Relaxed surfaces of Y3Pd20Ge6 (Fm-3m)

Miller indices refer to the conventional cell with roughly a = 12.4 Å. A slab's termination, or an adsorbate's site, needn't be the most stable one. Unless it was free, the lattice is the bulk crystal's, which may come from another functional.

A (221) slab (30 Ge, 100 Pd and 15 Y atoms), relaxed in r2SCAN:
145
Lattice="8.7701 0 0 0 26.3103 0 0 0 25.6357" pbc="T T F"
Ge 0 8.581 7.702
Pd 2.732 16.422 8.235
Pd 6.038 16.422 8.235
Pd 0 24.824 8.238
Pd 4.385 0.481 8.339
Pd 2.017 7.281 8.302
Pd 6.753 7.281 8.302
Y 4.385 8.713 8.363
Pd 4.385 13.89 8.351
Ge 2.345 25.455 8.438
Ge 6.425 25.455 8.438
Ge 2.329 12.542 8.669
Ge 6.441 12.542 8.669
Pd 1.836 1.591 8.777
Pd 6.934 1.591 8.777
Pd 1.501 10.212 8.757
Pd 7.27 10.212 8.757
Pd 1.358 18.693 8.836
Pd 7.412 18.693 8.836
Y 4.385 18.906 8.815
Pd 4.385 24.031 9.018
Pd 2.066 4.465 9.239
Pd 6.704 4.465 9.239
Ge 0 3.154 9.346
Pd 4.385 11.259 9.316
Pd 0 12.557 9.447
Pd 3.053 21.474 9.475
Pd 5.717 21.474 9.475
Pd 4.385 6.105 9.728
Y 4.385 2.907 9.888
Ge 4.385 15.809 9.862
Y 0 16.127 9.853
Pd 1.726 23.733 10.122
Pd 7.044 23.733 10.122
Pd 0 7.909 10.186
Pd 0 21.144 10.231
Pd 2.276 14.484 10.271
Pd 6.494 14.484 10.271
Y 0 0.012 10.642
Ge 2.071 6.511 10.61
Ge 6.699 6.511 10.61
Pd 2.68 8.908 10.783
Pd 6.09 8.908 10.783
Pd 3.021 26.284 10.769
Pd 5.749 26.284 10.769
Ge 1.994 19.814 10.868
Ge 6.776 19.814 10.868
Pd 2.91 17.473 10.958
Pd 5.86 17.473 10.958
Pd 0 5.129 11.124
Pd 2.31 11.803 11.185
Pd 6.46 11.803 11.185
Pd 1.463 2.542 11.396
Pd 7.307 2.542 11.396
Pd 0 18.378 11.451
Pd 4.385 19.9 11.594
Ge 4.385 10.417 11.652
Ge 0 23.125 11.739
Y 4.385 23.36 11.747
Y 0 10.292 11.775
Pd 0 13.553 11.954
Pd 2.9 4.728 12.084
Pd 5.87 4.728 12.084
Pd 4.385 15.205 12.279
Pd 2.072 21.828 12.328
Pd 6.698 21.828 12.328
Pd 4.385 2.153 12.518
Ge 2.306 13.801 12.691
Ge 6.464 13.801 12.691
Pd 1.345 7.308 12.818
Y 4.385 7.308 12.818
Pd 7.425 7.308 12.818
Pd 1.472 16.116 12.784
Pd 7.298 16.116 12.784
Ge 2.306 0.815 12.945
Ge 6.464 0.815 12.945
Pd 1.472 24.812 12.851
Pd 7.298 24.812 12.851
Pd 4.385 12.464 13.117
Pd 2.072 19.099 13.308
Pd 6.698 19.099 13.308
Pd 4.385 25.722 13.357
Pd 2.9 9.889 13.552
Pd 5.87 9.889 13.552
Pd 0 1.064 13.681
Y 0 4.324 13.86
Y 4.385 17.567 13.889
Ge 0 17.802 13.896
Ge 4.385 4.2 13.983
Pd 4.385 21.027 14.042
Pd 1.463 12.075 14.239
Pd 7.307 12.075 14.239
Pd 0 22.549 14.185
Pd 2.31 2.814 14.45
Pd 6.46 2.814 14.45
Pd 0 9.488 14.512
Pd 2.91 23.454 14.677
Pd 5.86 23.454 14.677
Ge 1.994 21.113 14.768
Ge 6.776 21.113 14.768
Pd 2.68 5.709 14.853
Pd 6.09 5.709 14.853
Pd 3.021 14.644 14.866
Pd 5.749 14.644 14.866
Ge 2.071 8.106 15.026
Ge 6.699 8.106 15.026
Y 0 14.605 14.993
Pd 2.276 0.133 15.365
Pd 6.494 0.133 15.365
Pd 0 19.783 15.404
Pd 0 6.708 15.45
Pd 1.726 17.194 15.514
Pd 7.044 17.194 15.514
Y 4.385 11.71 15.748
Y 0 24.8 15.782
Ge 4.385 25.118 15.773
Pd 4.385 8.512 15.908
Pd 0 2.06 16.188
Pd 3.053 19.453 16.16
Pd 5.717 19.453 16.16
Pd 4.385 3.358 16.32
Ge 0 11.463 16.29
Pd 2.066 10.152 16.396
Pd 6.704 10.152 16.396
Pd 4.385 16.896 16.618
Y 4.385 22.021 16.82
Pd 1.358 22.234 16.8
Pd 7.412 22.234 16.8
Pd 1.501 4.405 16.878
Pd 7.27 4.405 16.878
Pd 1.836 13.026 16.859
Pd 6.934 13.026 16.859
Ge 2.329 2.075 16.967
Ge 6.441 2.075 16.967
Ge 2.345 15.472 17.198
Ge 6.425 15.472 17.198
Pd 4.385 0.727 17.285
Y 4.385 5.904 17.273
Pd 2.017 7.336 17.333
Pd 6.753 7.336 17.333
Pd 4.385 14.136 17.296
Pd 0 16.103 17.397
Pd 2.732 24.505 17.401
Pd 6.038 24.505 17.401
Ge 0 6.036 17.934

A (331) slab (24 Ge, 80 Pd and 12 Y atoms), relaxed in r2SCAN:
116
Lattice="8.7701 0 0 4.3851 19.114 0 0 0 26.0087" pbc="T T F"
Ge 8.769 3.126 7.822
Pd 2.085 4.416 7.838
Pd 6.685 4.418 7.837
Pd 4.385 14.064 7.933
Ge 6.394 12.7 8.138
Ge 11.147 12.699 8.138
Pd 6.11 16.682 8.065
Pd 11.429 16.681 8.066
Pd 7.447 10.539 8.179
Pd 10.096 10.538 8.179
Y 4.386 2.904 8.338
Pd 4.386 11.262 8.501
Pd 4.385 5.898 8.605
Pd 8.771 13.014 8.813
Pd 7.422 18.949 8.846
Pd 10.117 18.948 8.846
Y 4.384 18.997 8.776
Ge 2.042 6.6 9.031
Ge 6.727 6.601 9.031
Pd 8.77 8.021 8.997
Pd 8.77 5.162 9.533
Pd 1.522 2.337 9.607
Pd 7.247 2.338 9.607
Ge 4.385 15.852 9.552
Y 8.77 16.174 9.593
Pd 2.673 8.857 9.728
Pd 6.1 8.858 9.73
Pd 6.493 14.506 9.894
Pd 11.047 14.506 9.894
Pd 6.44 11.73 10.529
Pd 11.101 11.729 10.529
Pd 2.743 4.614 10.559
Pd 6.026 4.613 10.558
Pd 4.385 1.846 10.75
Ge 4.385 10.296 10.731
Y 8.771 10.141 10.885
Pd 5.829 17.351 10.879
Pd 11.712 17.352 10.88
Ge 2.336 0.484 11.053
Ge 6.433 0.484 11.052
Y 4.385 7.03 11.452
Pd 7.416 7.051 11.473
Pd 10.125 7.051 11.473
Pd 8.77 13.413 11.479
Pd 8.77 18.171 11.483
Pd 8.77 0.852 11.657
Pd 4.385 14.962 11.917
Ge 4.385 3.847 12.21
Y 8.769 4.067 12.176
Ge 6.43 13.541 12.235
Ge 11.11 13.54 12.235
Pd 4.385 12.119 12.535
Pd 2.292 2.448 12.623
Pd 6.478 2.448 12.622
Pd 2.912 9.515 12.565
Pd 5.859 9.515 12.565
Pd 7.23 15.823 12.571
Pd 10.309 15.823 12.569
Pd 2.846 5.303 13.439
Pd 5.925 5.303 13.438
Pd 7.296 11.611 13.444
Pd 10.243 11.611 13.443
Pd 6.678 18.678 13.387
Pd 10.864 18.678 13.386
Pd 8.77 9.007 13.474
Ge 2.045 7.586 13.773
Ge 6.725 7.585 13.773
Y 4.386 17.059 13.832
Ge 8.771 17.279 13.799
Pd 8.771 6.164 14.091
Pd 8.771 1.16 14.351
Pd 4.385 2.955 14.526
Pd 4.385 7.713 14.53
Pd 5.739 14.075 14.536
Pd 11.801 14.075 14.535
Y 8.77 14.096 14.556
Ge 2.337 1.528 14.957
Ge 6.434 1.528 14.956
Pd 1.444 3.774 15.128
Pd 7.326 3.775 15.129
Y 4.384 10.985 15.124
Pd 4.386 0.166 15.259
Ge 8.77 10.83 15.277
Pd 10.412 16.512 15.449
Pd 6.715 9.396 15.48
Pd 10.824 9.397 15.48
Pd 7.129 16.513 15.45
Pd 2.108 6.62 16.115
Pd 6.662 6.62 16.115
Pd 7.055 12.268 16.278
Pd 10.482 12.269 16.281
Y 4.386 4.951 16.416
Pd 5.908 18.788 16.402
Pd 11.633 18.789 16.402
Ge 8.77 5.274 16.457
Pd 4.385 15.964 16.476
Pd 4.385 13.105 17.012
Ge 6.428 14.525 16.977
Ge 11.114 14.526 16.978
Y 8.771 2.129 17.232
Pd 3.039 2.178 17.163
Pd 5.733 2.177 17.162
Pd 4.384 8.112 17.196
Pd 8.771 15.228 17.404
Pd 8.769 9.864 17.507
Y 8.769 18.222 17.671
Pd 3.059 10.588 17.83
Pd 5.708 10.587 17.83
Pd 1.726 4.445 17.943
Pd 7.045 4.444 17.943
Ge 2.008 8.427 17.871
Ge 6.761 8.426 17.871
Pd 8.77 7.062 18.075
Pd 6.47 16.708 18.171
Pd 11.07 16.71 18.17
Ge 4.386 18 18.186

A (110) slab (18 Ge, 60 Pd and 9 Y atoms), relaxed in r2SCAN with the first 29 atoms held:
87
Lattice="8.7701 0 0 0 12.4028 0 0 0 27.118" pbc="T T F"
Pd 4.385 6.201 12.035
Pd 1.524 2.155 12.222
Pd 7.246 2.155 12.222
Pd 1.524 10.248 12.222
Pd 7.246 10.248 12.222
Ge 2.037 6.201 12.735
Ge 6.733 6.201 12.735
Pd 0 4.735 12.772
Pd 0 7.668 12.772
Ge 2.348 0 13.046
Ge 6.422 0 13.046
Pd 4.385 1.467 13.009
Pd 4.385 10.936 13.009
Pd 2.861 4.046 13.559
Pd 5.909 4.046 13.559
Pd 2.861 8.357 13.559
Pd 5.909 8.357 13.559
Pd 0 0 13.746
Pd 2.311 1.467 15.083
Pd 6.459 1.467 15.083
Ge 4.385 2.881 15.083
Y 0 3.101 15.083
Pd 1.337 6.201 15.083
Y 4.385 6.201 15.083
Pd 7.433 6.201 15.083
Y 0 9.302 15.083
Ge 4.385 9.522 15.083
Pd 2.311 10.936 15.083
Pd 6.459 10.936 15.083
Pd 0 0 7.962
Ge 2.438 0 8.2
Ge 6.332 0 8.2
Pd 3.047 4.039 8.183
Pd 5.723 4.039 8.183
Pd 3.047 8.363 8.183
Pd 5.723 8.363 8.183
Pd 4.385 1.482 8.422
Pd 4.385 10.921 8.422
Ge 1.982 6.201 8.537
Ge 6.788 6.201 8.537
Pd 0 4.719 8.636
Pd 0 7.684 8.636
Pd 1.58 2.084 9.245
Pd 7.19 2.084 9.245
Pd 1.58 10.319 9.245
Pd 7.19 10.319 9.245
Pd 4.385 6.201 9.338
Y 0 0 10.733
Pd 3.032 0 10.68
Pd 5.738 0 10.68
Y 4.385 3.139 10.736
Ge 0 3.335 10.669
Pd 2.058 4.764 10.705
Pd 6.713 4.764 10.705
Pd 2.058 7.639 10.705
Pd 6.713 7.639 10.705
Ge 0 9.067 10.669
Y 4.385 9.264 10.736
Pd 0 0 16.44
Pd 2.791 3.987 16.583
Pd 5.979 3.987 16.583
Pd 2.791 8.416 16.583
Pd 5.979 8.416 16.583
Ge 2.319 0 17.116
Ge 6.451 0 17.116
Pd 4.385 1.445 17.106
Pd 4.385 10.958 17.106
Pd 0 4.711 17.407
Ge 2.078 6.201 17.413
Ge 6.692 6.201 17.413
Pd 0 7.692 17.407
Pd 1.541 2.16 18.185
Pd 7.229 2.16 18.185
Pd 1.541 10.243 18.185
Pd 7.229 10.243 18.185
Pd 4.385 6.201 18.383
Y 4.385 3.221 19.128
Y 4.385 9.182 19.128
Y 0 0 19.387
Pd 3.027 0 19.388
Pd 5.743 0 19.388
Pd 2.05 4.736 19.374
Pd 6.72 4.736 19.374
Pd 2.05 7.667 19.374
Pd 6.72 7.667 19.374
Ge 0 3.399 19.686
Ge 0 9.004 19.686
